Relaxed structures: R3m GeTe(11-20) on Aea2 Si2CN4(100)

4 cells of GeTe(11-20) on 3 of Si2CN4(100), with [1-102] along [011]; the film is strained by +0.3% and −2.8% in the plane and +0.9% along its normal. The learned potential PET-MAD placed the film on the substrate, for up to three pairs of terminations. DFT then relaxed up to 6 Å on each side of the interface, with the rest of the substrate held and the rest of the film rigid, and the same atoms of each slab alone.

The strained slab of R3m GeTe(11-20) alone (44 Ge and 44 Te atoms), relaxed in r2SCAN+rVV10:
88
Lattice="-2.4176 6.9684 0 -12.0878 -6.9684 0 0 0 34.56" pbc="T T F"
Te -10.23 -4.141 6.75
Te -2.977 6.312 6.75
Te -7.812 -0.656 6.751
Te -5.393 2.828 6.751
Ge -12.415 -2.579 7.012
Ge -5.161 -2.579 7.013
Ge -9.998 0.905 7.013
Ge -2.744 0.905 7.012
Ge -11.377 -6.029 8.627
Ge -8.96 -2.545 8.627
Ge -6.541 0.94 8.627
Ge -4.123 4.424 8.627
Te -11.406 -0.652 8.833
Te -4.152 -0.652 8.833
Te -8.988 2.832 8.833
Te -1.735 2.832 8.833
Te -10.22 -4.193 10.982
Te -7.803 -0.709 10.981
Te -5.385 2.776 10.981
Te -2.968 6.26 10.982
Ge -12.508 -2.733 11.106
Ge -5.256 -2.732 11.106
Ge -10.091 0.752 11.106
Ge -2.838 0.752 11.106
Ge -11.464 -6.23 13.063
Ge -9.047 -2.746 13.063
Te -11.427 -0.716 13.06
Te -4.174 -0.716 13.06
Ge -6.629 0.738 13.063
Te -9.009 2.768 13.06
Te -1.757 2.768 13.06
Ge -4.212 4.222 13.063
Te -10.218 -4.2 15.168
Ge -12.673 -2.746 15.171
Ge -5.42 -2.746 15.171
Te -7.8 -0.716 15.168
Ge -10.255 0.738 15.171
Ge -3.003 0.738 15.171
Te -5.383 2.768 15.168
Te -2.965 6.252 15.168
Ge -11.464 -6.23 17.278
Ge -9.047 -2.746 17.278
Te -11.427 -0.716 17.275
Te -4.174 -0.716 17.275
Ge -6.629 0.738 17.278
Te -9.009 2.768 17.275
Te -1.757 2.768 17.275
Ge -4.212 4.222 17.278
Te -10.218 -4.2 19.383
Ge -12.673 -2.746 19.386
Ge -5.42 -2.746 19.386
Te -7.8 -0.716 19.383
Ge -10.255 0.738 19.386
Ge -3.003 0.738 19.386
Te -5.383 2.768 19.383
Te -2.965 6.252 19.383
Ge -11.464 -6.23 21.494
Ge -9.047 -2.746 21.494
Te -11.427 -0.716 21.491
Te -4.174 -0.716 21.491
Ge -6.629 0.738 21.494
Te -9.009 2.768 21.491
Te -1.757 2.768 21.491
Ge -4.212 4.222 21.494
Ge -12.516 -2.733 23.467
Ge -5.263 -2.733 23.467
Ge -10.098 0.751 23.467
Ge -2.846 0.751 23.467
Te -10.225 -4.206 23.555
Te -7.808 -0.722 23.555
Te -5.39 2.763 23.555
Te -2.973 6.247 23.555
Te -11.415 -0.669 25.734
Te -4.162 -0.669 25.734
Te -8.998 2.815 25.734
Te -1.745 2.815 25.734
Ge -11.364 -6.062 25.949
Ge -8.946 -2.578 25.949
Ge -6.529 0.906 25.949
Ge -4.111 4.39 25.949
Ge -12.437 -2.589 27.565
Ge -5.184 -2.589 27.565
Ge -10.019 0.895 27.565
Ge -2.766 0.895 27.565
Te -10.238 -4.155 27.841
Te -7.82 -0.67 27.841
Te -5.403 2.814 27.841
Te -2.985 6.298 27.841
